Relaxed crystal structures

PtTe (R-3m), relaxed in r2SCAN+D4:
{"group": "R-3m", "cell": {"a": 3.936, "c": 21.832}, "sites": [["Pt", "6c", 0, 0, 0.2992], ["Te", "6c", 0, 0, 0.0922]]}

ZnPt2Te2 (R-3m), relaxed in r2SCAN+D4:
{"group": "R-3m", "cell": {"a": 4.1, "c": 21.119}, "sites": [["Zn", "3a", 0, 0, 0], ["Pt", "6c", 0, 0, 0.3795], ["Te", "6c", 0, 0, 0.2236]]}

ZnPt2Te2 (R-3m), relaxed in r2SCAN+D4:
{"group": "R-3m", "cell": {"a": 3.976, "c": 23.063}, "sites": [["Zn", "3b", 0, 0, 0.5], ["Pt", "6c", 0, 0, 0.1198], ["Te", "6c", 0, 0, 0.3855]]}

LiPt4Te4 (R-3m), relaxed in r2SCAN+D4:
{"group": "R-3m", "cell": {"a": 4.021, "c": 41.786}, "sites": [["Li", "3a", 0, 0, 0], ["Pt", "6c", 0, 0, 0.0692], ["Pt", "6c", 0, 0, 0.4376], ["Te", "6c", 0, 0, 0.2926], ["Te", "6c", 0, 0, 0.2]]}

PtAuTe2 (R3m), relaxed in r2SCAN+D4:
{"group": "R3m", "cell": {"a": 4.02, "c": 20.219}, "sites": [["Pt", "3a", 0, 0, 0.1286], ["Au", "3a", 0, 0, 0.8682], ["Te", "3a", 0, 0, 0.4013], ["Te", "3a", 0, 0, 0.6041]]}

Pt4Te3Se (R3m), relaxed in r2SCAN+D4:
{"group": "R3m", "cell": {"a": 3.908, "c": 40.297}, "sites": [["Te", "3a", 0, 0, 0], ["Pt", "3a", 0, 0, 0.3648], ["Pt", "3a", 0, 0, 0.7358], ["Te", "3a", 0, 0, 0.1007], ["Te", "3a", 0, 0, 0.5043], ["Pt", "3a", 0, 0, 0.8694], ["Pt", "3a", 0, 0, 0.2402], ["Se", "3a", 0, 0, 0.5992]]}

Pt2SbTe2 (P63/mmc), relaxed in r2SCAN+D4:
{"group": "P6_3/mmc", "cell": {"a": 4.093, "c": 16.071}, "sites": [["Sb", "2c", "1/3", "2/3", 0.25], ["Pt", "4e", 0, 0, 0.161], ["Te", "4f", "1/3", "2/3", 0.5815]]}
